Relaxed structures: RbCrSnSe4

The Cr and Sn atoms of RbCrSnSe4 were arranged in different patterns on the sites that they share. All patterns used one cell of 21 atoms with 6 of these sites, and the atoms and the lattice relaxed.

RbCrSnSe4 (P1), spin-polarized, relaxed in r2SCAN (VASP):
21
Lattice="6.5351 -3.8507 -0.009 -4.2427 0.0013 -8.2263 6.5324 7.6969 -0.0094" pbc="T T T"
Se -1.903 0 -5.663
Se 4.631 -0.001 -5.672
Se 4.63 3.848 -5.672
Se 1.171 -1.925 -5.593
Se 1.17 1.925 -5.593
Se 7.705 1.923 -5.602
Sn 3.446 -1.925 -4.169
Cr 0.194 0 -4.179
Cr 6.728 -0.001 -4.189
Sn 3.445 1.924 -4.169
Cr 6.727 3.848 -4.189
Sn 3.445 5.773 -4.169
Se 5.738 -1.926 -2.778
Se 5.737 1.923 -2.778
Se 5.736 5.772 -2.778
Se 2.273 0 -2.666
Se 2.272 3.849 -2.666
Se 8.806 3.847 -2.675
Rb 6.469 -0.001 -0.023
Rb 6.468 3.848 -0.023
Rb 13.002 3.847 -0.033

RbCrSnSe4 (P1), spin-polarized, relaxed in PBEsol (GPAW):
21
Lattice="6.4959 -3.7963 -0.0266 -4.194 0.0025 -8.0879 6.4907 7.5838 -0.0275" pbc="T T T"
Rb 2.24 0.001 -8.111
Rb 2.238 3.794 -8.112
Rb 8.732 3.791 -8.139
Se -1.831 0.001 -5.593
Se 4.663 -0.002 -5.62
Se 4.661 3.791 -5.62
Se 1.144 -1.897 -5.517
Se 1.143 1.897 -5.517
Se 7.637 1.894 -5.544
Sn 3.437 -1.898 -4.115
Cr 0.204 0 -4.118
Cr 6.699 -0.003 -4.145
Sn 3.435 1.895 -4.115
Cr 6.697 3.79 -4.146
Sn 3.433 5.689 -4.116
Se 5.745 -1.9 -2.75
Se 5.743 1.894 -2.751
Se 5.742 5.687 -2.751
Se 2.218 -0.001 -2.615
Se 2.216 3.793 -2.615
Se 8.71 3.79 -2.642

RbCrSnSe4 (P1), P1 order with 67% unlike pairs, spin-polarized, relaxed in PBEsol (GPAW):
21
Lattice="6.4753 -3.8131 0.0298 -4.2454 0.013 -8.1758 6.4593 7.5992 0.0199" pbc="T T T"
Rb 2.181 3.8 -8.13
Se 1.076 -1.923 -5.566
Se -1.833 0.021 -5.601
Se 4.389 0.121 -5.602
Se 7.619 2.042 -5.584
Se 1.29 1.801 -5.526
Se 4.479 3.707 -5.522
Sn 3.339 -1.899 -4.128
Cr 0.226 -0.02 -4.136
Sn 6.625 -0.006 -4.105
Cr 3.375 1.908 -4.119
Cr 6.557 3.817 -4.118
Sn 3.4 5.701 -4.099
Se 2.29 0.114 -2.71
Se 5.463 2.005 -2.716
Se 5.7 5.717 -2.701
Se 5.601 -2.067 -2.646
Se 2.367 3.679 -2.609
Se 8.603 3.78 -2.62
Rb 6.305 -0.01 -0.072
Rb 0.245 0.009 -0.022

RbCrSnSe4 (P1), P1 order with 56% unlike pairs, spin-polarized, relaxed in r2SCAN (VASP):
21
Lattice="6.5975 -3.8171 0.0478 -4.3617 -0.0103 -8.2902 6.5796 7.6036 0.0719" pbc="T T T"
Se 4.558 -0.106 -5.661
Se 1.274 1.797 -5.664
Se -1.926 0.077 -5.625
Se 7.879 1.96 -5.585
Se 4.74 3.816 -5.588
Se 1.319 -1.893 -5.537
Cr 3.486 -1.923 -4.177
Cr 0.214 -0.04 -4.179
Sn 3.522 1.86 -4.153
Sn 6.765 -0.05 -4.127
Cr 6.856 3.848 -4.109
Sn 3.532 5.733 -4.093
Se 5.624 -2.018 -2.729
Se 2.349 -0.105 -2.746
Se 8.965 3.892 -2.671
Se 5.822 5.694 -2.668
Se 5.762 1.972 -2.635
Se 2.379 3.767 -2.578
Rb 4.548 -0.079 -0.06
Rb 0.171 0.203 -0.017
Rb 6.937 3.667 0.058

RbCrSnSe4 (P1), P1 order with 56% unlike pairs, spin-polarized, relaxed in PBEsol (GPAW):
21
Lattice="6.5317 -3.7796 0.0505 -4.3258 -0.0159 -8.1683 6.5149 7.5306 0.0817" pbc="T T T"
Rb 2.549 3.623 -8.082
Se 4.488 -0.145 -5.592
Se 1.241 1.747 -5.59
Se 1.3 -1.87 -5.455
Se -1.899 0.093 -5.539
Se 7.783 1.969 -5.505
Se 4.728 3.783 -5.513
Cr 3.444 -1.91 -4.115
Sn 6.691 -0.054 -4.06
Cr 0.205 -0.041 -4.113
Sn 3.487 1.839 -4.091
Cr 6.789 3.811 -4.041
Sn 3.488 5.664 -4.014
Se 5.538 -2.033 -2.682
Se 2.308 -0.135 -2.704
Se 5.723 1.988 -2.578
Se 8.855 3.877 -2.617
Se 5.793 5.634 -2.614
Se 2.342 3.714 -2.494
Rb 4.498 -0.072 -0.076
Rb 0.19 0.221 -0.012
